Relaxed structures: P63/mmc GaS(0001) on P63mc PbI2(0001) [4H polytype]

7 cells of GaS(0001) on 4 of PbI2(0001), with [1-540] along [11-20]; the film is strained by −3.5% and −3.5% in the plane and +2.2% along its normal. The learned potential PET-MAD placed the film on the substrate, for up to three pairs of terminations. DFT then relaxed up to 6 Å on each side of the interface, with the rest of the substrate held and the rest of the film rigid, and the same atoms of each slab alone.

The interface (42 Ga, 32 I, 16 Pb and 42 S atoms), relaxed in r2SCAN+rVV10:
132
Lattice="9.1394 0 0 -4.5697 7.915 0 0 0 64" pbc="T T F"
I -0.002 2.634 7.484
I 4.567 2.634 7.484
I -2.287 6.591 7.484
I 2.283 6.591 7.484
Pb 2.284 1.314 9.369
Pb 6.854 1.314 9.369
Pb -0.001 5.272 9.369
Pb 4.569 5.272 9.369
I 2.281 3.953 11.247
I 6.851 3.953 11.247
I -0.004 7.91 11.247
I 4.566 7.91 11.247
I 2.285 1.319 14.575
I 6.855 1.319 14.575
I 0 5.277 14.575
I 4.57 5.277 14.575
Pb 0 2.638 16.457
Pb 4.57 2.638 16.457
Pb -2.285 6.596 16.457
Pb 2.285 6.596 16.457
I 0 0 18.338
I 4.57 0 18.338
I -2.285 3.957 18.338
I 2.285 3.957 18.338
I 0 2.638 21.636
I 4.57 2.638 21.636
I -2.285 6.596 21.636
I 2.285 6.596 21.636
Pb 2.285 1.319 23.518
Pb 6.855 1.319 23.518
Pb 0 5.277 23.518
Pb 4.57 5.277 23.518
I 0 0 25.399
I 4.57 0 25.399
I -2.285 3.957 25.399
I 2.285 3.957 25.399
I 2.319 1.296 28.686
I 6.855 1.317 28.721
I 4.551 5.245 28.701
I 0.011 5.255 28.694
Pb 0.033 2.618 30.56
Pb 4.568 2.622 30.59
Pb -2.279 6.573 30.553
Pb 2.286 6.578 30.579
I -2.232 3.927 32.437
I -4.551 7.895 32.442
I 2.282 3.97 32.468
I -0.023 7.873 32.457
S 5.395 0.715 36.036
S -0.488 1.845 36.016
S 2.781 2.962 36.03
S 6.028 4.107 36.041
S 0.163 5.231 35.997
S 3.428 6.366 36.013
S -2.441 7.491 36.012
Ga -1.139 3.73 37.147
Ga 2.119 4.857 37.142
Ga -0.485 7.111 37.146
Ga 7.354 0.335 37.158
Ga 1.469 1.458 37.152
Ga 4.734 2.593 37.17
Ga 5.385 5.997 37.158
Ga 7.35 0.33 39.586
Ga 1.472 1.459 39.582
Ga 4.737 2.591 39.589
Ga -1.136 3.723 39.579
Ga 2.124 4.854 39.577
Ga 5.389 5.986 39.584
Ga -0.486 7.112 39.58
S 5.39 0.707 40.713
S -0.485 1.837 40.713
S 2.779 2.968 40.713
S 6.043 4.099 40.713
S 0.167 5.229 40.713
S 3.431 6.36 40.713
S -2.444 7.491 40.713
S 7.347 0.327 43.919
S 1.471 1.458 43.919
S 4.735 2.588 43.919
S -1.14 3.719 43.919
S 2.124 4.85 43.919
S 5.388 5.98 43.919
S -0.487 7.111 43.919
Ga 5.388 0.704 45.049
Ga -0.487 1.835 45.049
Ga 2.777 2.965 45.049
Ga 6.041 4.096 45.049
Ga 0.166 5.227 45.049
Ga 3.43 6.357 45.049
Ga -2.446 7.488 45.049
Ga 5.387 0.704 47.482
Ga -0.489 1.835 47.482
Ga 2.776 2.966 47.482
Ga 6.04 4.096 47.482
Ga 0.164 5.227 47.482
Ga 3.428 6.358 47.482
Ga -2.447 7.488 47.482
S 7.345 0.328 48.61
S 1.47 1.458 48.61
S 4.734 2.589 48.61
S -1.141 3.72 48.61
S 2.123 4.85 48.61
S 5.387 5.981 48.61
S -0.489 7.112 48.61
S 5.385 0.702 51.822
S -0.49 1.833 51.822
S 2.774 2.963 51.822
S 6.038 4.094 51.822
S 0.163 5.225 51.822
S 3.427 6.355 51.822
S -2.449 7.486 51.822
Ga 7.345 0.324 52.952
Ga 1.47 1.455 52.952
Ga 4.734 2.585 52.952
Ga -1.142 3.716 52.952
Ga 2.122 4.847 52.952
Ga 5.387 5.978 52.952
Ga -0.489 7.108 52.952
Ga 7.347 0.324 55.388
Ga 1.471 1.454 55.388
Ga 4.735 2.585 55.388
Ga -1.14 3.716 55.388
Ga 2.124 4.847 55.388
Ga 5.388 5.977 55.388
Ga -0.487 7.108 55.388
S 5.388 0.701 56.523
S -0.488 1.832 56.523
S 2.777 2.963 56.523
S 6.041 4.093 56.523
S 0.165 5.224 56.523
S 3.429 6.355 56.523
S -2.446 7.486 56.523

The strained slab of P63/mmc GaS(0001) alone (42 Ga and 42 S atoms), relaxed in r2SCAN+rVV10:
84
Lattice="9.1394 0 0 -4.5697 7.915 0 0 0 33.6" pbc="T T F"
S 5.386 0.708 6.556
S -0.486 1.836 6.555
S 2.777 2.97 6.556
S 6.039 4.098 6.555
S 0.165 5.228 6.558
S 3.432 6.362 6.555
S -2.447 7.492 6.555
Ga 7.345 0.33 7.687
Ga 1.473 1.461 7.688
Ga 4.735 2.592 7.689
Ga -1.141 3.72 7.688
Ga 2.125 4.854 7.688
Ga 5.389 5.982 7.688
Ga -0.488 7.114 7.687
Ga 7.347 0.33 10.118
Ga 1.472 1.46 10.119
Ga 4.736 2.592 10.119
Ga -1.139 3.722 10.119
Ga 2.125 4.853 10.118
Ga 5.389 5.983 10.119
Ga -0.487 7.114 10.119
S 5.389 0.707 11.25
S -0.487 1.837 11.25
S 2.777 2.968 11.25
S 6.042 4.099 11.25
S 0.166 5.229 11.25
S 3.43 6.36 11.25
S -2.445 7.491 11.25
S 7.346 0.327 14.456
S 1.47 1.458 14.456
S 4.734 2.588 14.456
S -1.141 3.719 14.456
S 2.123 4.85 14.456
S 5.387 5.98 14.456
S -0.488 7.111 14.456
Ga 5.387 0.704 15.587
Ga -0.488 1.835 15.587
Ga 2.776 2.965 15.587
Ga 6.04 4.096 15.587
Ga 0.165 5.227 15.587
Ga 3.429 6.357 15.587
Ga -2.447 7.488 15.587
Ga 5.386 0.704 18.02
Ga -0.49 1.835 18.02
Ga 2.774 2.966 18.02
Ga 6.038 4.096 18.02
Ga 0.163 5.227 18.02
Ga 3.427 6.358 18.02
Ga -2.448 7.488 18.02
S 7.344 0.328 19.148
S 1.469 1.458 19.148
S 4.733 2.589 19.148
S -1.143 3.72 19.148
S 2.121 4.85 19.148
S 5.385 5.981 19.148
S -0.49 7.112 19.148
S 5.384 0.702 22.36
S -0.491 1.833 22.36
S 2.773 2.963 22.36
S 6.037 4.094 22.36
S 0.162 5.225 22.36
S 3.426 6.355 22.36
S -2.45 7.486 22.36
Ga 7.344 0.324 23.489
Ga 1.468 1.455 23.489
Ga 4.732 2.585 23.489
Ga -1.143 3.716 23.489
Ga 2.121 4.847 23.489
Ga 5.385 5.978 23.489
Ga -0.49 7.108 23.489
Ga 7.345 0.324 25.926
Ga 1.47 1.454 25.926
Ga 4.734 2.585 25.926
Ga -1.141 3.716 25.926
Ga 2.123 4.847 25.926
Ga 5.387 5.977 25.926
Ga -0.488 7.108 25.926
S 5.387 0.701 27.061
S -0.489 1.832 27.061
S 2.775 2.963 27.061
S 6.04 4.093 27.061
S 0.164 5.224 27.061
S 3.428 6.355 27.061
S -2.447 7.486 27.061
